Relaxed structures from a DFT study of interstitial H in amorphous In2O3

They can include metastable forms and reference structures, such as a clean host or a free molecule. Learned potentials proposed many of the starting structures, and made any amorphous part.

A periodic cell (HIn72O108, charge +1), relaxed in HSE06:
181
Lattice="13.4489 0 0 0 13.4489 0 0 0 13.4489" pbc="T T T"
O 9.051 3.893 0.224
In 2.205 12.544 0.247
In 2.295 7.636 0.282
In 5.069 10.29 0.304
In 13.286 10.417 0.407
O 9.671 0.567 0.512
O 6.725 1.676 0.535
O 3.926 6.42 0.527
In 10.704 8.297 0.87
O 12.121 1.677 0.969
O 3.346 0.631 1.126
O 7.067 7.502 1.085
In 8.519 12.009 1.134
In 7.936 5.502 1.197
O 7.005 10.54 1.22
O 3.505 11.305 1.152
In 11.617 13.082 1.216
In 10.162 2.525 1.305
O 1.411 9.199 1.303
O 0.418 12.334 1.395
O 0.964 6.385 1.507
In 2.154 2.242 1.597
In 12.662 5.02 1.563
O 3.477 3.873 1.755
O 4.447 8.929 1.769
O 12.25 9.435 1.976
O 10.353 11.599 1.961
O 11.637 6.734 2.1
In 5.065 7.031 2.163
O 0.655 3.673 2.274
O 6.15 5.155 2.525
In 7.228 1.435 2.573
In 7.496 9.067 2.591
O 9.552 8.676 2.696
In 2.864 10.014 2.705
O 11.302 3.71 2.757
O 7.712 12.941 2.795
O 8.804 2.647 2.894
In 13.44 7.874 2.876
In 1.99 5.174 3.006
In 12.758 2.25 3.195
O 8.847 5.632 3.169
O 1.303 1.255 3.299
O 11.983 0.271 3.389
In 4.762 3.856 3.431
In 11.019 10.225 3.428
In 0.541 12.743 3.497
O 5.535 1.988 3.585
O 3.553 6.421 3.599
In 10.348 6.983 3.828
O 6.406 7.696 3.856
O 2.126 11.563 4.039
O 1.436 8.818 4.052
O 0.479 6.059 4.166
In 9.766 3.807 4.352
In 7.061 5.809 4.356
O 11.858 8.382 4.445
O 12.75 11.261 4.426
O 2.906 3.653 4.499
O 3.942 9.668 4.546
O 7.354 10.133 4.458
In 7.558 12.247 4.79
O 9.878 11.222 4.868
O 5.454 12.582 4.864
O 13.273 3.015 5.131
In 2.953 7.759 5.121
In 11.432 12.703 5.248
In 1.737 1.94 5.273
O 5.533 4.643 5.301
O 10.9 5.425 5.302
In 5.74 9.148 5.431
O 7.61 0.818 5.483
In 5.479 1.084 5.458
In 0.84 10.191 5.548
In 3.662 11.818 5.483
O 10.393 2.261 5.643
O 8.218 4.708 5.736
In 12.976 5.121 5.682
O 9.519 7.769 5.731
O 0.084 0.281 5.778
O 3.276 0.597 6.073
In 8.825 9.758 6.077
O 4.721 7.542 6.35
In 3.667 4.351 6.371
In 11.55 8.245 6.516
O 2.524 6.119 6.727
In 12.106 2.204 6.825
O 2.033 8.758 6.814
O 12.778 9.83 6.935
O 4.785 10.672 6.941
O 2.022 11.409 6.855
O 7.875 11.486 6.875
In 9.036 1.259 6.963
O 5.21 2.454 7.007
In 9.375 5.968 7.026
O 10.562 13.1 7.025
O 2.227 2.967 7.106
In 6.646 4.092 7.143
H 3.335 6.555 7.056
O 12.94 6.786 7.129
O 7.172 8.786 7.125
O 12.821 4.091 7.56
In 0.974 13.08 7.553
O 10.194 10.083 7.853
O 4.836 5.035 8.007
In 3.582 1.549 8.109
O 7.479 5.929 8.127
In 5.803 7.239 8.058
O 7.98 2.846 8.167
In 1.25 7.42 8.216
In 3.275 9.885 8.15
In 6.492 10.584 8.205
O 13.435 1.467 8.319
O 10.535 7.378 8.265
O 10.231 4.707 8.44
O 10.717 1.804 8.464
In 9.321 12.003 8.472
O 8.153 0.235 8.613
In 0.942 3.38 8.792
In 11.995 5.698 8.791
In 12.223 10.332 8.821
O 2.384 0.072 9.046
O 5.266 9.028 9.067
O 13.147 12.169 9.082
O 0.773 5.669 9.282
In 6.825 1.585 9.443
In 9.334 8.724 9.378
O 2.808 8.179 9.5
O 4.918 0.994 9.63
O 2.939 3.002 9.634
In 9.663 3.1 9.632
In 11.931 0.601 9.707
O 0.16 8.893 9.681
O 8.205 10.489 9.729
O 5.845 11.8 9.733
O 2.752 11.006 9.928
In 4.434 4.52 10.018
In 7.442 5.618 10.245
O 5.48 6.468 10.237
O 10.447 12.571 10.339
O 6.331 3.728 10.368
O 11.031 9.52 10.411
In 4.123 12.641 10.378
O 8.257 7.507 10.727
In 1.124 12.539 10.668
O 0.502 3.468 10.896
O 11.763 6.092 10.878
In 4.754 8.273 10.905
In 1.864 9.374 11.012
O 8.941 4.445 11.05
O 13.341 0.641 11.235
O 8.055 1.685 11.15
In 12.456 7.984 11.185
O 10.922 2.023 11.251
In 1.131 5.406 11.305
In 6.978 11.281 11.348
In 2.514 2.238 11.547
O 3.138 4.901 11.634
O 2.748 0.035 11.804
In 9.565 0.463 11.851
In 10.449 10.85 11.938
O 1.022 7.351 11.988
O 6.224 9.408 12.1
O 1.146 11.038 12.214
In 10.396 5.18 12.324
O 3.452 8.932 12.339
In 12.792 2.351 12.425
In 7.357 3.141 12.443
O 8.593 12.058 12.404
O 5.344 12.306 12.435
O 4.393 2.555 12.477
In 7.91 8.169 12.704
O 12.122 8.921 12.896
O 11.866 11.837 12.994
O 6.473 4.866 13.123
O 9.389 9.512 13.145
O 1.311 2.336 13.19
O 12.056 4.295 13.175
In 4.999 0.739 13.363
In 4.389 4.52 13.35
O 9.466 6.685 13.428

A periodic cell (HIn72O108, charge +1), relaxed in r2SCAN:
181
Lattice="13.4489 0 0 0 13.4489 0 0 0 13.4489" pbc="T T T"
O 9.122 3.888 0.208
In 2.391 7.691 0.321
In 5.003 10.274 0.271
In 2.202 12.595 0.28
In 13.27 10.469 0.419
O 9.649 0.561 0.522
O 6.769 1.687 0.524
O 4.005 6.398 0.472
In 10.684 8.327 0.868
O 12.125 1.694 0.976
O 7.111 7.485 1.081
In 8.5 11.949 1.085
O 3.437 0.614 1.19
In 8.001 5.465 1.193
O 6.935 10.501 1.216
O 3.47 11.297 1.187
In 11.598 13.098 1.241
In 10.174 2.508 1.329
O 1.351 9.194 1.349
O 0.408 12.371 1.425
O 1.101 6.374 1.466
In 2.197 2.208 1.604
In 12.701 5.048 1.619
O 4.271 8.829 1.68
O 3.506 3.876 1.772
O 11.653 6.777 2.047
In 5.193 7.035 2.032
O 12.226 9.469 1.967
O 10.336 11.583 1.954
O 0.681 3.627 2.212
O 6.162 5.115 2.537
In 7.279 1.394 2.573
In 7.54 9.067 2.589
O 9.574 8.666 2.724
In 2.821 10.01 2.737
O 11.321 3.73 2.759
In 0.005 7.913 2.814
O 7.704 12.881 2.754
O 8.796 2.691 2.9
In 1.994 5.119 2.981
In 12.79 2.284 3.236
O 8.895 5.635 3.163
O 1.354 1.273 3.332
O 11.966 0.315 3.395
In 4.814 3.731 3.432
In 11.008 10.24 3.454
In 0.537 12.787 3.534
O 5.574 1.888 3.631
O 3.624 6.478 3.659
O 6.387 7.664 3.805
O 0.29 5.975 3.904
In 10.426 6.958 3.852
O 1.392 8.801 4.114
O 2.105 11.564 4.072
In 7.108 5.792 4.347
H 4.269 6.112 4.298
In 9.828 3.812 4.369
O 7.343 10.097 4.443
O 12.718 11.293 4.406
O 2.916 3.744 4.47
O 11.87 8.415 4.472
O 3.901 9.648 4.552
In 7.646 12.214 4.766
O 9.828 11.268 4.87
O 5.518 12.526 4.897
O 13.367 3.086 5.149
In 1.808 1.988 5.295
O 5.447 4.684 5.293
In 2.818 7.81 5.311
In 11.422 12.753 5.266
O 7.719 0.803 5.422
O 10.97 5.415 5.351
In 5.705 9.1 5.396
In 5.581 1.018 5.538
In 3.682 11.828 5.489
O 10.468 2.206 5.597
In 0.806 10.261 5.566
O 0.113 0.29 5.747
O 8.208 4.645 5.717
O 9.491 7.73 5.712
In 13.224 5.262 5.755
O 3.359 0.639 6.078
In 8.789 9.71 6.062
O 4.681 7.403 6.233
In 3.491 4.676 6.376
O 1.971 6.076 6.38
In 11.505 8.307 6.556
In 12.153 2.3 6.819
O 1.97 8.846 6.935
O 12.711 9.951 6.905
O 4.76 10.629 6.926
O 2.04 11.457 6.869
O 7.866 11.454 6.87
In 9.084 1.275 6.969
In 9.39 5.918 7.014
O 2.324 3.031 7.11
In 6.612 4.076 7.142
O 7.104 8.73 7.073
O 10.59 13.073 7.082
O 5.481 2.253 7.224
O 12.908 6.881 7.203
O 12.876 4.153 7.578
In 0.992 13.127 7.558
O 10.166 10.022 7.806
O 4.764 5.034 8.004
In 5.703 7.186 8.019
In 3.639 1.584 8.137
O 7.439 5.911 8.085
O 8.054 2.884 8.153
In 1.329 7.331 8.215
In 3.255 9.938 8.211
In 6.473 10.55 8.179
O 0.032 1.511 8.299
O 10.493 7.346 8.276
O 10.755 1.831 8.446
O 10.243 4.685 8.465
In 9.307 11.982 8.46
O 8.134 0.227 8.573
In 0.984 3.416 8.818
In 11.993 5.715 8.801
In 12.228 10.361 8.833
O 5.242 9 9.037
O 2.418 0.092 9.055
O 13.162 12.199 9.078
In 6.796 1.611 9.345
O 0.83 5.641 9.341
In 9.304 8.706 9.351
O 2.954 3.007 9.643
O 2.824 8.155 9.559
In 11.94 0.597 9.673
In 9.658 3.075 9.667
O 0.163 8.922 9.68
O 8.182 10.475 9.704
O 5.811 11.776 9.703
O 4.907 1.034 9.765
O 2.725 11.014 9.975
In 4.399 4.534 10.057
In 7.443 5.608 10.211
O 5.458 6.444 10.241
O 6.322 3.734 10.339
O 10.452 12.553 10.316
O 11 9.517 10.381
In 4.122 12.652 10.399
O 8.242 7.497 10.705
In 1.129 12.539 10.689
O 0.525 3.436 10.944
O 11.848 6.082 10.903
In 4.732 8.259 10.895
In 1.832 9.361 11.048
O 8.1 1.706 11.069
O 8.947 4.466 11.072
O 13.336 0.642 11.215
In 12.452 8.02 11.186
O 10.931 2.036 11.267
In 6.965 11.263 11.322
In 1.026 5.412 11.417
In 2.511 2.247 11.557
O 3.068 4.847 11.69
O 2.759 0.032 11.834
In 9.576 0.456 11.845
In 10.471 10.832 11.948
O 1.012 7.412 12.037
O 6.218 9.38 12.08
In 10.453 5.166 12.334
O 1.143 11.044 12.252
In 12.801 2.331 12.445
In 7.398 3.141 12.399
O 3.472 8.99 12.359
O 8.584 12.057 12.373
O 5.342 12.26 12.444
O 4.414 2.541 12.482
In 7.909 8.155 12.675
O 12.041 9.039 12.851
O 11.86 11.907 12.978
O 6.52 4.864 13.124
O 1.318 2.147 13.217
O 12.19 4.364 13.157
O 9.327 9.56 13.191
In 4.422 4.482 13.345
In 5.043 0.723 13.351
O 9.484 6.697 13.401

A periodic cell (HIn72O108, charge +1), relaxed in HSE06:
181
Lattice="13.4489 0 0 0 13.4489 0 0 0 13.4489" pbc="T T T"
O 9.083 3.882 0.209
In 2.348 7.659 0.305
In 5.054 10.276 0.297
In 2.216 12.537 0.27
In 13.282 10.438 0.427
O 9.663 0.565 0.502
O 6.741 1.684 0.533
O 3.935 6.37 0.56
In 10.705 8.308 0.867
O 12.123 1.676 0.955
O 3.385 0.609 1.145
O 7.107 7.483 1.069
In 8.521 11.979 1.104
In 7.986 5.47 1.19
O 6.994 10.502 1.215
O 3.502 11.28 1.181
In 11.617 13.093 1.227
In 10.188 2.521 1.304
O 1.389 9.18 1.354
O 0.426 12.347 1.423
O 1.059 6.367 1.489
In 2.16 2.203 1.588
In 12.683 5.036 1.604
O 4.364 8.866 1.719
O 3.489 3.843 1.784
In 5.191 7.037 2.04
O 12.244 9.453 1.982
O 10.351 11.604 1.965
O 11.651 6.761 2.07
O 0.66 3.632 2.226
O 6.14 5.119 2.545
In 7.284 1.408 2.564
In 7.544 9.061 2.592
O 9.577 8.665 2.705
In 2.85 9.998 2.736
O 11.323 3.71 2.76
In 0.003 7.895 2.846
O 7.702 12.9 2.76
O 8.826 2.662 2.892
In 1.981 5.113 2.986
O 8.877 5.635 3.16
O 1.345 1.278 3.328
In 12.786 2.281 3.254
O 11.987 0.31 3.401
In 4.793 3.732 3.439
In 11.015 10.233 3.444
In 0.552 12.781 3.533
O 5.607 1.92 3.642
O 3.612 6.469 3.671
In 10.406 6.964 3.849
O 6.403 7.663 3.804
O 0.324 5.982 3.952
O 1.397 8.801 4.123
O 2.119 11.559 4.057
In 7.09 5.786 4.338
H 4.254 6.094 4.3
In 9.819 3.816 4.356
O 7.342 10.099 4.443
O 12.728 11.294 4.415
O 2.906 3.742 4.482
O 11.857 8.406 4.471
O 3.904 9.645 4.563
In 7.617 12.211 4.766
O 9.841 11.239 4.865
O 5.498 12.534 4.902
O 13.351 3.075 5.166
In 1.793 1.98 5.302
O 5.429 4.697 5.286
O 10.952 5.425 5.335
In 2.826 7.811 5.316
In 11.422 12.734 5.252
O 7.703 0.776 5.446
In 5.709 9.102 5.39
In 5.574 1.023 5.528
In 3.673 11.827 5.493
O 10.442 2.253 5.627
In 0.806 10.256 5.568
O 0.151 0.282 5.746
O 8.193 4.668 5.713
O 9.498 7.749 5.718
In 13.198 5.255 5.761
O 3.357 0.652 6.076
In 8.79 9.721 6.072
O 4.691 7.426 6.238
In 3.485 4.666 6.381
O 2.001 6.09 6.403
In 11.508 8.297 6.55
In 12.126 2.32 6.835
O 1.975 8.85 6.932
O 12.721 9.919 6.918
O 4.749 10.644 6.942
O 2.026 11.462 6.856
O 7.863 11.451 6.875
In 9.073 1.27 6.964
In 9.382 5.932 7.005
O 10.569 13.083 7.041
O 2.317 3.029 7.118
In 6.606 4.078 7.131
O 7.096 8.749 7.062
O 5.465 2.271 7.191
O 12.9 6.872 7.205
O 12.87 4.159 7.586
In 0.987 13.128 7.563
O 10.173 10.049 7.833
O 4.769 5.025 7.996
In 5.711 7.197 8.009
In 3.639 1.591 8.124
O 7.434 5.914 8.076
O 8.038 2.881 8.155
In 1.339 7.327 8.191
In 3.254 9.937 8.207
In 6.468 10.551 8.181
O 0.009 1.513 8.293
O 10.479 7.364 8.265
O 10.242 4.698 8.444
O 10.745 1.825 8.452
In 9.306 11.99 8.454
O 8.149 0.234 8.583
In 0.977 3.404 8.812
In 11.981 5.727 8.801
In 12.245 10.35 8.837
O 2.411 0.104 9.047
O 5.246 8.996 9.033
O 13.158 12.197 9.084
O 0.833 5.651 9.313
In 6.81 1.609 9.355
In 9.332 8.726 9.379
O 2.818 8.17 9.539
In 9.658 3.093 9.642
In 11.936 0.61 9.689
O 4.921 1.015 9.716
O 2.952 3.007 9.658
O 0.168 8.931 9.713
O 8.184 10.481 9.708
O 5.801 11.751 9.722
In 4.43 4.527 10.039
O 2.725 11.022 9.964
In 7.453 5.623 10.192
O 5.478 6.459 10.216
O 6.335 3.747 10.348
O 10.445 12.575 10.327
O 11.025 9.534 10.404
In 4.12 12.656 10.384
O 8.254 7.503 10.712
In 1.121 12.537 10.687
O 0.523 3.475 10.927
O 11.787 6.109 10.881
In 4.747 8.262 10.884
In 1.854 9.363 11.038
O 8.069 1.705 11.095
O 8.944 4.469 11.05
O 13.349 0.658 11.21
O 10.926 2.03 11.248
In 12.469 8.004 11.193
In 1.141 5.416 11.348
In 6.965 11.268 11.329
In 2.514 2.208 11.545
O 3.152 4.917 11.663
O 2.748 0.016 11.821
In 9.557 0.47 11.838
In 10.46 10.86 11.938
O 1.032 7.37 12.02
O 6.225 9.388 12.091
In 10.422 5.178 12.32
O 3.471 8.935 12.348
O 1.153 11.038 12.25
In 12.797 2.356 12.43
In 7.379 3.144 12.41
O 8.584 12.055 12.383
O 5.35 12.283 12.448
O 4.387 2.538 12.49
In 7.927 8.165 12.679
O 12.111 8.956 12.893
O 11.869 11.856 12.999
O 1.318 2.263 13.19
O 12.087 4.32 13.19
O 6.486 4.839 13.156
O 9.382 9.527 13.15
In 5.025 0.728 13.361
In 4.401 4.48 13.363
O 9.477 6.687 13.413

A periodic cell (HIn72O108, charge +1), relaxed in r2SCAN:
181
Lattice="13.4489 0 0 0 13.4489 0 0 0 13.4489" pbc="T T T"
O 9.049 3.947 0.245
In 4.952 10.324 0.216
In 2.361 7.725 0.318
O 6.692 1.762 0.398
In 13.273 10.466 0.385
In 2.143 12.859 0.442
O 9.639 0.618 0.516
O 3.927 6.43 0.582
In 10.631 8.349 0.872
O 12.095 1.676 1.076
O 7.009 7.522 1.097
O 3.337 11.319 1.059
In 8.456 11.986 1.058
In 7.909 5.522 1.231
O 6.89 10.55 1.188
O 3.6 0.706 1.254
In 10.18 2.593 1.323
O 1.329 9.21 1.334
In 11.554 13.091 1.291
O 0.996 6.413 1.419
O 0.366 12.323 1.455
In 2.265 2.257 1.656
O 3.527 3.909 1.74
In 12.658 5.079 1.693
O 4.297 8.916 1.681
O 12.206 9.488 1.944
O 10.278 11.583 1.944
O 11.58 6.806 2.048
O 0.703 3.648 2.151
In 5.052 7.07 2.209
In 7.203 1.484 2.457
O 6.147 5.17 2.603
In 7.481 9.097 2.561
O 9.527 8.704 2.725
In 2.81 10.034 2.699
O 7.664 12.977 2.696
O 11.32 3.73 2.828
In 13.423 7.931 2.805
O 8.775 2.696 2.875
In 1.99 5.215 2.936
In 12.811 2.279 3.209
O 8.839 5.659 3.196
O 1.36 1.258 3.313
O 11.98 0.297 3.428
In 11.005 10.249 3.434
In 4.75 3.884 3.491
O 5.591 2.04 3.625
In 0.536 12.772 3.561
O 3.572 6.386 3.657
In 10.368 6.983 3.849
O 0.195 5.932 3.854
O 6.392 7.71 3.869
O 2.136 11.57 4.038
O 1.425 8.758 4.076
In 9.783 3.811 4.367
In 7.058 5.822 4.426
O 7.359 10.153 4.425
O 12.748 11.254 4.42
O 2.872 3.716 4.459
O 11.847 8.419 4.46
O 3.92 9.636 4.53
In 7.658 12.275 4.703
O 9.857 11.312 4.839
O 5.524 12.568 4.831
O 13.362 3.063 5.15
In 2.944 7.714 5.214
In 1.81 1.988 5.281
In 11.468 12.727 5.271
O 7.729 0.828 5.428
O 10.933 5.432 5.359
In 5.728 9.169 5.4
In 3.7 11.852 5.445
In 5.594 1.062 5.465
O 5.46 4.613 5.47
In 0.86 10.18 5.545
O 10.464 2.23 5.612
O 0.163 0.274 5.747
O 8.199 4.621 5.719
In 13.164 5.232 5.723
O 9.47 7.759 5.719
O 3.359 0.638 6.036
In 8.844 9.779 6.025
In 3.503 4.692 6.341
O 1.985 6.053 6.386
O 4.776 7.458 6.371
In 11.511 8.28 6.546
In 12.159 2.257 6.817
O 2.072 11.417 6.836
O 7.957 11.545 6.826
O 2.059 8.787 6.852
O 12.769 9.887 6.899
O 4.818 10.695 6.884
In 9.12 1.263 6.95
In 9.395 5.902 7
O 2.366 3.037 7.106
O 7.195 8.899 7.113
O 10.693 13.108 7.089
In 6.642 3.992 7.18
O 12.899 6.831 7.192
O 5.53 2.116 7.276
In 1.039 13.086 7.546
O 12.837 4.133 7.579
O 10.22 10.027 7.793
O 7.415 5.88 8.032
In 3.631 1.555 8.081
In 1.345 7.293 8.144
In 5.953 7.494 8.053
In 3.307 9.911 8.144
In 6.52 10.775 8.146
O 8.054 2.815 8.183
O 0.092 1.497 8.282
O 4.634 4.604 8.268
O 10.48 7.343 8.266
O 10.81 1.837 8.489
O 10.217 4.676 8.473
In 9.446 11.971 8.457
O 8.272 0.192 8.568
In 0.976 3.443 8.758
H 4.732 5.446 8.774
In 11.963 5.714 8.826
In 12.298 10.299 8.826
O 2.561 13.433 8.991
O 5.278 9.269 9.105
O 13.21 12.164 9.058
In 6.859 1.415 9.337
O 0.831 5.576 9.334
In 9.325 8.727 9.355
O 2.88 8.102 9.471
O 0.165 8.762 9.596
O 5.999 12.158 9.627
In 12.036 0.611 9.699
O 2.689 2.746 9.719
In 9.653 3.054 9.677
O 8.209 10.518 9.675
O 4.901 1.281 9.907
O 5.519 6.545 9.932
O 2.799 10.961 9.954
In 7.422 5.623 10.184
O 10.56 12.55 10.316
In 4.441 3.621 10.414
O 6.466 3.703 10.438
O 11.039 9.517 10.369
In 4.158 12.661 10.35
O 8.219 7.524 10.693
In 1.153 12.35 10.684
In 4.744 8.224 10.841
O 11.756 6.098 10.916
O 8.221 1.708 11.027
In 1.863 9.251 10.957
O 0.178 0.725 11.102
O 8.961 4.487 11.062
In 12.483 7.989 11.207
O 11.071 1.951 11.299
O 0.608 3.503 11.303
In 1.367 5.442 11.342
In 6.99 11.293 11.279
In 2.084 1.869 11.541
O 3.4 5.097 11.532
In 9.65 0.427 11.851
O 2.776 13.288 11.855
O 1.052 7.389 11.998
O 6.203 9.431 12.035
O 0.875 10.772 12.011
In 10.512 10.807 11.961
O 3.49 8.944 12.318
O 8.612 12.066 12.348
O 4.096 2.578 12.372
In 7.5 3.183 12.378
In 10.402 5.231 12.367
O 5.37 12.298 12.362
In 12.76 2.348 12.602
In 7.852 8.185 12.687
O 11.992 9.025 12.848
O 11.852 11.966 12.981
O 6.483 4.869 13.125
In 4.99 0.787 13.195
O 9.294 9.58 13.174
O 1.225 1.566 13.442
O 11.924 4.234 13.356
In 4.414 4.568 13.353
O 9.398 6.737 13.422

A periodic cell (HIn72O108, charge +1), relaxed in HSE06:
181
Lattice="13.4489 0 0 0 13.4489 0 0 0 13.4489" pbc="T T T"
O 9.046 3.942 0.243
In 4.998 10.328 0.241
In 2.311 7.685 0.29
O 6.7 1.755 0.404
In 13.292 10.436 0.39
In 2.17 12.833 0.44
O 9.653 0.611 0.508
O 3.891 6.432 0.609
In 10.653 8.331 0.867
O 3.369 11.306 1.05
O 12.081 1.677 1.077
O 7.023 7.525 1.08
In 8.483 12.015 1.074
O 3.575 0.714 1.233
In 7.905 5.533 1.227
O 6.949 10.559 1.183
In 10.171 2.587 1.325
O 1.37 9.195 1.334
In 11.579 13.089 1.282
O 0.396 12.314 1.447
O 0.968 6.413 1.454
In 2.236 2.257 1.647
O 3.511 3.893 1.741
In 12.644 5.074 1.698
O 4.411 8.966 1.739
O 12.226 9.474 1.953
O 10.296 11.606 1.959
O 11.577 6.796 2.071
O 0.688 3.654 2.171
In 5.039 7.075 2.213
In 7.204 1.492 2.46
O 6.122 5.184 2.611
In 7.479 9.094 2.558
O 9.528 8.707 2.702
In 2.84 10.021 2.695
O 7.665 12.991 2.703
O 11.314 3.717 2.83
In 13.421 7.918 2.836
O 8.783 2.684 2.88
In 1.975 5.214 2.959
In 12.803 2.273 3.218
O 8.822 5.665 3.19
O 1.348 1.264 3.311
O 12.001 0.287 3.434
In 11.011 10.241 3.422
In 4.734 3.886 3.489
O 5.606 2.063 3.623
O 3.548 6.401 3.649
In 0.553 12.765 3.561
In 10.345 6.996 3.842
O 0.204 5.927 3.895
O 6.402 7.713 3.862
O 2.155 11.567 4.012
O 1.424 8.758 4.087
In 9.768 3.826 4.362
In 7.038 5.826 4.414
O 7.361 10.154 4.424
O 12.763 11.251 4.423
O 2.868 3.713 4.466
O 11.835 8.41 4.454
O 3.916 9.634 4.544
In 7.627 12.268 4.703
O 9.879 11.279 4.843
O 5.505 12.572 4.828
O 13.336 3.041 5.165
In 2.951 7.717 5.226
In 1.793 1.978 5.282
O 10.909 5.447 5.347
In 11.479 12.7 5.264
O 7.707 0.806 5.432
In 5.578 1.064 5.445
In 5.73 9.179 5.392
In 3.689 11.85 5.443
O 5.445 4.625 5.466
In 0.86 10.171 5.549
O 0.195 0.254 5.749
O 10.427 2.289 5.653
O 8.182 4.655 5.714
In 13.11 5.209 5.721
O 9.48 7.781 5.725
O 3.36 0.649 6.017
In 8.847 9.791 6.039
In 3.501 4.672 6.347
O 2.038 6.068 6.412
O 4.794 7.487 6.362
In 11.519 8.26 6.533
In 12.123 2.264 6.841
O 2.059 11.419 6.819
O 7.952 11.544 6.827
In 9.095 1.259 6.934
O 2.058 8.789 6.858
O 12.769 9.855 6.9
O 4.81 10.71 6.891
In 9.378 5.924 6.997
O 10.665 13.134 7.045
O 2.36 3.028 7.103
O 7.188 8.914 7.106
O 5.513 2.137 7.23
In 6.631 4.003 7.167
O 12.898 6.811 7.19
O 12.828 4.128 7.584
In 1.036 13.081 7.556
O 10.226 10.061 7.822
O 7.407 5.886 8.033
In 5.952 7.51 8.043
In 3.639 1.558 8.058
In 1.356 7.281 8.134
In 3.303 9.916 8.137
In 6.515 10.778 8.146
O 8.029 2.82 8.18
O 0.068 1.494 8.278
O 4.647 4.595 8.274
O 10.471 7.364 8.257
O 10.213 4.692 8.45
O 10.795 1.834 8.518
In 9.445 11.987 8.452
O 8.263 0.196 8.556
In 0.978 3.427 8.739
H 4.746 5.431 8.777
In 11.953 5.72 8.817
In 12.309 10.278 8.822
O 2.584 13.437 8.958
O 5.272 9.275 9.095
O 13.21 12.146 9.058
In 6.874 1.421 9.341
O 0.845 5.556 9.314
In 9.346 8.752 9.377
O 2.875 8.114 9.458
O 0.163 8.747 9.605
O 5.976 12.136 9.64
In 12.035 0.625 9.722
O 2.684 2.736 9.72
In 9.634 3.08 9.651
O 8.208 10.531 9.68
O 4.919 1.29 9.871
O 5.532 6.582 9.923
O 2.787 10.965 9.944
In 7.418 5.643 10.175
O 10.55 12.575 10.323
In 4.144 12.671 10.342
In 4.444 3.581 10.427
O 11.059 9.534 10.388
O 6.458 3.74 10.479
O 8.225 7.537 10.696
In 1.136 12.321 10.692
In 4.755 8.252 10.831
O 11.731 6.111 10.889
In 1.874 9.238 10.949
O 8.221 1.729 11.028
O 8.963 4.502 11.047
O 0.187 0.7 11.09
In 12.494 7.975 11.209
O 11.086 1.94 11.324
O 0.607 3.496 11.3
In 1.399 5.412 11.301
In 6.99 11.311 11.283
In 2.066 1.852 11.534
O 3.412 5.061 11.542
In 9.639 0.446 11.85
O 2.751 13.27 11.843
O 1.062 7.339 11.976
O 6.211 9.453 12.046
O 0.877 10.74 12.005
In 10.511 10.832 11.955
O 3.486 8.9 12.31
O 4.094 2.557 12.369
In 7.494 3.195 12.386
In 10.398 5.233 12.357
O 8.617 12.072 12.355
O 5.377 12.334 12.361
In 12.757 2.372 12.613
In 7.873 8.202 12.687
O 12.05 8.956 12.877
O 11.867 11.919 13.007
O 9.347 9.555 13.138
In 4.996 0.798 13.211
O 6.464 4.838 13.179
O 1.211 1.593 13.428
O 11.921 4.254 13.353
In 4.399 4.572 13.368
O 9.407 6.727 13.42
